Relaxed point defects in BeTe (F-43m)

Each is one defect in a periodic cell, named by the atoms that it adds and removes. Nearby atoms may have rearranged, and its site needn't be the most stable one. Unless it was free, the lattice is the bulk crystal's, which may come from another functional.

Sb in place of one Te atom (Be27SbTe26, charge +1, atomic moments summing to 1.2 μB), loosely relaxed in HSE06:
54
Lattice="-8.4561 0 8.4561 0 8.4561 8.4561 -8.4561 8.4561 0" pbc="T T T"
Be -5.641 5.647 0.02
Be -8.43 5.646 2.813
Be -2.813 5.636 2.834
Be -0.079 2.874 2.868
Te -4.227 4.227 4.225
Te -7.034 7.049 4.242
Te -9.867 9.836 4.228
Be -2.818 2.847 5.634
Be -5.621 5.634 5.641
Be -0.025 5.638 5.633
Be -2.809 8.451 5.643
Be -8.439 8.447 5.655
Be -5.622 11.263 5.652
Te -7.063 4.227 7.04
Te -9.863 7.046 7.044
Te -4.229 7.055 7.045
Te -12.679 9.838 7.041
Te -7.038 9.869 7.047
Te -9.862 12.681 7.05
Be -5.589 2.874 8.367
Be -2.819 5.642 8.425
Be -2.835 11.275 8.449
Be -8.451 5.644 8.459
Be -11.256 8.446 8.469
Be -5.637 8.453 8.461
Be -8.447 11.262 8.462
Te -9.866 4.225 9.848
Te -7.046 7.048 9.865
Te -12.671 7.051 9.875
Sb -15.46 9.8 9.905
Te -9.865 9.87 9.869
Te -4.228 9.873 9.859
Te -12.684 12.668 9.882
Te -7.044 12.684 9.863
Te -9.861 15.519 9.871
Be -5.64 5.641 11.267
Be -14.042 8.468 11.332
Be -8.45 8.455 11.271
Be -2.84 8.452 11.266
Be -11.257 11.263 11.289
Be -5.638 11.265 11.271
Te -9.862 7.054 12.681
Te -12.658 9.867 12.707
Te -7.049 9.87 12.682
Te -15.483 12.671 12.679
Te -9.855 12.708 12.667
Te -12.683 15.495 12.68
Be -5.64 8.45 14.068
Be -8.46 11.276 14.07
Be -11.272 14.084 14.096
Te -9.879 9.888 15.483
Te -12.699 12.704 15.512
Te -15.497 15.515 15.498
Be -8.518 8.479 16.837

Sb in place of one Te atom (Be27SbTe26, atomic moments summing to 0.6 μB), relaxed in HSE06:
54
Lattice="-8.4561 0 8.4561 0 8.4561 8.4561 -8.4561 8.4561 0" pbc="T T T"
Be -5.642 8.456 2.813
Te -4.227 4.223 4.226
Te -7.041 7.035 4.231
Te -9.834 9.858 4.199
Be -2.815 2.829 5.637
Be -11.271 5.636 5.638
Be -5.637 5.637 5.639
Be -8.438 8.45 5.633
Te -7.059 4.242 7.045
Te -4.224 7.045 7.046
Te -9.868 7.062 7.041
Te -7.039 9.87 7.044
Te -9.86 12.679 7.047
Te -12.708 9.858 7.076
Be -5.666 2.889 8.483
Be -8.457 5.655 8.453
Be -16.898 8.457 8.461
Be -11.274 8.45 8.471
Be -5.63 8.453 8.452
Be -8.45 11.263 8.459
Be -11.27 14.094 8.458
Be -5.632 14.084 8.454
Te -9.865 4.241 9.852
Te -12.679 7.037 9.865
Te -7.043 7.06 9.865
Sb -15.502 9.791 9.866
Te -9.865 9.87 9.871
Te -4.224 9.869 9.86
Te -12.681 12.694 9.877
Te -7.045 12.684 9.865
Te -9.865 15.491 9.862
Be -8.42 2.891 11.246
Be -11.272 5.639 11.272
Be -5.627 5.656 11.278
Be -8.454 8.455 11.278
Be -2.81 8.45 11.26
Be -11.279 11.263 11.286
Be -5.636 11.264 11.272
Be -8.454 14.085 11.278
Te -9.863 7.049 12.683
Te -12.68 9.854 12.687
Te -7.048 9.872 12.687
Te -15.484 12.699 12.686
Te -9.869 12.686 12.686
Te -12.676 15.52 12.689
Be -11.272 8.462 14.095
Be -5.647 8.452 14.098
Be -14.078 11.265 14.089
Be -8.464 11.266 14.099
Be -16.906 14.095 14.092
Te -9.863 9.855 15.499
Te -12.674 12.686 15.501
Te -15.501 15.491 15.497
Be -11.264 11.262 16.903
